Relaxed structures: I4/mmm K2HgO2(110) on R-3m Sr3P2O8(01-12)

2 cells of K2HgO2(110) on 2 of Sr3P2O8(01-12), with [1-10] along [2-1-10]; the film is strained by +4.0% and −1.7% in the plane and −1.2% along its normal. The learned potential PET-MAD placed the film on the substrate, for up to three pairs of terminations. DFT then relaxed up to 6 Å on each side of the interface, with the rest of the substrate held and the rest of the film rigid, and the same atoms of each slab alone.

The interface (14 Hg, 28 K, 108 O, 20 P and 30 Sr atoms), relaxed in r2SCAN+rVV10:
200
Lattice="5.3633 0 0 0 14.5455 0 0 0 51.84" pbc="T T F"
O 2.682 3.683 6.633
O 2.682 10.956 6.633
Sr 5.362 3.048 7.119
Sr 5.362 10.321 7.119
O 2.69 6.2 7.24
O 2.69 13.473 7.24
P 2.684 4.766 7.723
P 2.684 12.039 7.723
O 1.377 1.553 8.566
O 3.987 1.552 8.568
O 1.408 4.545 8.637
O 3.957 4.541 8.639
O 1.377 8.826 8.566
O 3.987 8.825 8.568
O 1.408 11.817 8.637
O 3.957 11.813 8.639
Sr 0.002 6.704 8.742
Sr 0.002 13.977 8.742
P 2.681 1.377 9.375
P 2.681 8.65 9.375
O 2.682 7.269 10.056
O 2.682 14.542 10.056
Sr 0.001 2.969 10.415
Sr 0.001 10.242 10.415
O 2.68 2.47 10.492
O 2.68 9.742 10.492
Sr 2.683 5.032 11.025
O 5.363 5.543 10.954
Sr 2.683 12.305 11.025
O 5.363 12.815 10.954
O 0 0.746 11.381
O 0 8.019 11.381
P 0 6.643 12.047
P 0 13.916 12.047
O 1.258 3.477 12.734
O 4.105 3.477 12.734
O 1.258 10.749 12.734
O 4.105 10.749 12.734
Sr 2.682 1.34 12.831
Sr 2.682 8.613 12.831
O 1.258 6.476 12.928
O 4.105 6.476 12.928
O 1.258 13.749 12.928
O 4.105 13.749 12.928
P 0 3.31 13.615
P 0 10.583 13.615
O 0 1.926 14.266
O 0 9.199 14.266
Sr 2.682 4.933 14.562
Sr 2.682 12.206 14.562
O 0 4.404 14.705
O 0 11.677 14.705
O 2.682 0.253 15.159
O 2.682 7.526 15.159
Sr 0 6.997 15.302
Sr 0 14.27 15.302
O 2.682 2.731 15.598
O 2.682 10.004 15.598
P 2.682 1.348 16.25
P 2.682 8.621 16.25
O 1.424 5.454 16.937
O 3.939 5.454 16.937
O 1.424 12.727 16.937
O 3.939 12.727 16.937
Sr 0 3.318 17.034
Sr 0 10.59 17.034
O 1.424 1.181 17.131
O 3.939 1.181 17.131
O 1.424 8.454 17.131
O 3.939 8.454 17.131
P 2.682 5.287 17.818
P 2.682 12.56 17.818
O 2.682 3.904 18.469
O 2.682 11.177 18.469
Sr 0 6.911 18.765
Sr 0 14.183 18.765
O 2.682 6.382 18.908
O 2.682 13.655 18.908
O 0 2.231 19.362
O 0 9.504 19.362
Sr 2.682 1.702 19.505
Sr 2.682 8.975 19.505
O 0 4.709 19.801
O 0 11.982 19.801
P 0 3.325 20.452
P 0 10.598 20.452
O 1.258 0.159 21.139
O 4.105 0.159 21.139
O 1.258 7.432 21.139
O 4.105 7.432 21.139
Sr 2.682 5.295 21.236
Sr 2.682 12.568 21.236
O 1.258 3.159 21.333
O 4.105 3.159 21.333
O 1.258 10.431 21.333
O 4.105 10.431 21.333
P 0.002 0.005 22.018
P 5.362 7.278 22.018
O 5.352 5.908 22.704
O 0.013 13.181 22.705
Sr 2.675 1.62 23.007
Sr 2.691 8.895 23.006
O 0.009 1.114 23.099
O 5.356 8.387 23.099
O 2.691 4.197 23.571
O 2.672 11.469 23.572
Sr 5.357 3.69 23.731
Sr 0.008 10.961 23.737
O 2.589 6.677 24.032
O 2.775 13.949 24.033
P 2.682 5.283 24.684
P 2.685 12.555 24.686
O 3.973 2.16 25.291
Sr 0.131 7.195 25.284
O 1.401 9.428 25.301
Sr 5.237 14.466 25.284
O 1.466 1.925 25.491
O 1.415 5.053 25.54
O 3.982 5.173 25.503
O 3.912 9.209 25.479
O 3.954 12.326 25.538
O 1.387 12.444 25.508
P 2.799 1.924 26.289
P 2.585 9.199 26.288
O 3.058 0.58 26.98
O 2.344 7.852 26.981
Sr 0.068 3.521 27.204
Sr 5.317 10.802 27.214
O 2.768 3.068 27.315
O 2.617 10.343 27.315
K 2.655 5.554 28.015
K 2.728 12.832 28.02
O 5.283 5.377 28.724
O 0.1 12.661 28.726
Hg 0.058 0.082 28.927
Hg 5.337 7.343 28.921
O 5.301 9.302 29.147
O 0.106 2.042 29.152
K 2.779 1.993 29.604
K 2.63 9.251 29.594
K 4.661 3.877 31.087
K 0.799 11.109 31.157
O 3.739 0.485 31.618
O 1.92 3.833 31.573
Hg 1.839 5.81 31.636
O 1.687 7.775 31.633
O 3.531 11.087 31.585
Hg 3.605 13.064 31.631
K 1.064 1.218 31.877
K 4.354 8.486 31.873
K 4.054 1.208 34.348
K 1.377 3.505 34.346
O 4.06 4.018 34.343
Hg 4.056 5.992 34.347
K 1.373 8.481 34.348
K 4.059 10.778 34.346
O 1.379 11.291 34.343
Hg 1.375 13.265 34.347
O 1.371 0.694 34.351
O 4.053 7.966 34.351
O 4.053 0.694 37.045
K 1.373 1.208 37.042
K 4.059 3.505 37.04
O 1.379 4.018 37.036
Hg 1.375 5.992 37.041
O 1.371 7.966 37.045
K 4.054 8.481 37.042
K 1.377 10.778 37.04
O 4.06 11.291 37.036
Hg 4.056 13.265 37.041
O 1.371 0.694 39.739
K 4.054 1.208 39.736
K 1.377 3.505 39.734
O 4.06 4.018 39.73
Hg 4.056 5.992 39.734
O 4.053 7.966 39.739
K 1.373 8.481 39.736
K 4.059 10.778 39.734
O 1.379 11.291 39.73
Hg 1.375 13.265 39.734
K 1.37 1.196 42.428
K 4.061 3.522 42.426
K 4.052 8.468 42.428
K 1.379 10.794 42.426
O 4.05 0.707 42.462
O 1.377 4.005 42.454
Hg 1.377 5.992 42.454
O 1.368 7.98 42.462
O 4.059 11.278 42.454
Hg 4.058 13.265 42.454
O 1.371 0.703 45.108
K 4.057 1.233 45.149
K 1.381 3.479 45.147
O 4.062 4.009 45.104
Hg 4.06 5.993 45.112
O 4.053 7.976 45.108
K 1.375 8.506 45.149
K 4.062 10.752 45.147
O 1.38 11.282 45.104
Hg 1.378 13.266 45.112

The strained slab of I4/mmm K2HgO2(110) alone (14 Hg, 28 K and 28 O atoms), relaxed in r2SCAN+rVV10:
70
Lattice="5.3633 0 0 0 14.5455 0 0 0 30.24" pbc="T T F"
K 4.079 1.239 7.031
K 1.4 3.446 7.032
K 1.398 8.511 7.032
K 4.081 10.719 7.031
O 1.398 0.687 7.079
O 4.082 3.997 7.077
Hg 4.08 5.979 7.084
O 4.079 7.959 7.08
O 1.399 11.271 7.076
Hg 1.398 13.252 7.083
O 4.078 0.693 9.714
K 1.396 1.179 9.746
K 4.081 3.51 9.744
O 1.4 3.998 9.711
Hg 1.397 5.981 9.713
O 1.396 7.964 9.715
K 4.078 8.452 9.746
K 1.399 10.787 9.743
O 4.081 11.272 9.71
Hg 4.079 13.255 9.712
O 1.394 0.689 12.433
K 4.077 1.204 12.43
K 1.4 3.5 12.428
O 4.083 4.014 12.424
Hg 4.079 5.988 12.429
O 4.075 7.962 12.433
K 1.395 8.476 12.43
K 4.082 10.773 12.428
O 1.401 11.286 12.424
Hg 1.397 13.261 12.429
O 4.075 0.689 15.127
K 1.395 1.204 15.124
K 4.082 3.5 15.122
O 1.401 4.014 15.118
Hg 1.397 5.988 15.123
O 1.394 7.962 15.127
K 4.077 8.476 15.124
K 1.4 10.773 15.122
O 4.083 11.286 15.118
Hg 4.079 13.261 15.123
O 1.394 0.689 17.821
K 4.077 1.204 17.818
K 1.4 3.5 17.816
O 4.083 4.014 17.812
Hg 4.079 5.988 17.816
O 4.075 7.962 17.821
K 1.395 8.476 17.818
K 4.082 10.773 17.816
O 1.401 11.286 17.812
Hg 1.397 13.261 17.816
O 4.072 0.702 20.544
K 1.393 1.191 20.51
K 4.083 3.517 20.508
O 1.4 4 20.536
Hg 1.399 5.987 20.536
O 1.391 7.975 20.544
K 4.074 8.464 20.51
K 1.402 10.79 20.508
O 4.082 11.273 20.536
Hg 4.081 13.26 20.536
O 1.394 0.698 23.19
K 4.079 1.228 23.231
K 1.403 3.474 23.229
O 4.084 4.004 23.186
Hg 4.082 5.988 23.194
O 4.075 7.971 23.19
K 1.398 8.501 23.231
K 4.085 10.747 23.229
O 1.403 11.277 23.186
Hg 1.401 13.261 23.194
